Relaxed crystal structures

NbBr2Cl3 (P63/mmc), relaxed in optB86b-vdW:
{"group": "P6_3/mmc", "cell": {"a": 7.372, "c": 8.505}, "sites": [["Nb", "2c", "1/3", "2/3", 0.25], ["Br", "4f", "1/3", "2/3", 0.5426], ["Cl", "6h", 0.155, 0.31, 0.25]]}

SbCl5 (P63/mmc), relaxed in optB86b-vdW:
{"group": "P6_3/mmc", "cell": {"a": 7.382, "c": 7.893}, "sites": [["Sb", "2c", "1/3", "2/3", 0.25], ["Cl", "4f", "1/3", "2/3", 0.5513], ["Cl", "6h", 0.1512, 0.3024, 0.25]]}

NbI5 (P63/mmc), relaxed in optB86b-vdW:
{"group": "P6_3/mmc", "cell": {"a": 8.415, "c": 9.114}, "sites": [["Nb", "2c", "1/3", "2/3", 0.25], ["I", "4f", "1/3", "2/3", 0.5471], ["I", "6h", 0.1512, 0.3024, 0.25]]}

NbI5 (C2/m), relaxed in optB86b-vdW:
{"group": "C2/m", "cell": {"a": 7.004, "b": 19.944, "c": 7.003, "beta": 109.14}, "sites": [["Nb", "4g", 0, 0.1119, 0], ["I", "4i", 0.2339, 0, 0.2332], ["I", "8j", 0.2555, 0.1956, 0.254], ["I", "8j", 0.2372, 0.0997, 0.7615]]}

SbBr5 (P63/mmc), relaxed in optB86b-vdW:
{"group": "P6_3/mmc", "cell": {"a": 7.79, "c": 8.284}, "sites": [["Sb", "2c", "1/3", "2/3", 0.25], ["Br", "4f", "1/3", "2/3", 0.5604], ["Br", "6h", 0.147, 0.294, 0.25]]}

NbI2Br3 (P63/mmc), relaxed in optB86b-vdW:
{"group": "P6_3/mmc", "cell": {"a": 7.82, "c": 9.214}, "sites": [["Nb", "2c", "1/3", "2/3", 0.25], ["I", "4f", "1/3", "2/3", 0.5443], ["Br", "6h", 0.1534, 0.3068, 0.25]]}

PBr5 (P63/mmc), relaxed in optB86b-vdW:
{"group": "P6_3/mmc", "cell": {"a": 7.405, "c": 7.919}, "sites": [["P", "2c", "1/3", "2/3", 0.25], ["Br", "4f", "1/3", "2/3", 0.548], ["Br", "6h", 0.1582, 0.3164, 0.25]]}

TaI5 (P63/mmc), relaxed in optB86b-vdW:
{"group": "P6_3/mmc", "cell": {"a": 8.432, "c": 9.122}, "sites": [["Ta", "2c", "1/3", "2/3", 0.25], ["I", "4f", "1/3", "2/3", 0.5463], ["I", "6h", 0.152, 0.304, 0.25]]}

NbI3Br2 (P63/mmc), relaxed in optB86b-vdW:
{"group": "P6_3/mmc", "cell": {"a": 8.399, "c": 8.391}, "sites": [["Nb", "2c", "1/3", "2/3", 0.25], ["Br", "4f", "1/3", "2/3", 0.5461], ["I", "6h", 0.1512, 0.3024, 0.25]]}

TaI3Br2 (P63/mmc), relaxed in optB86b-vdW:
{"group": "P6_3/mmc", "cell": {"a": 8.421, "c": 8.393}, "sites": [["Ta", "2c", "1/3", "2/3", 0.25], ["Br", "4f", "1/3", "2/3", 0.5453], ["I", "6h", 0.152, 0.304, 0.25]]}

TaI3Br2 (P-62c), relaxed in optB86b-vdW:
{"group": "P-62c", "cell": {"a": 8.279, "c": 8.485}, "sites": [["Ta", "2c", "1/3", "2/3", 0.25], ["I", "6h", 0.0858, 0.3051, 0.25], ["Br", "4f", "1/3", "2/3", 0.5421]]}
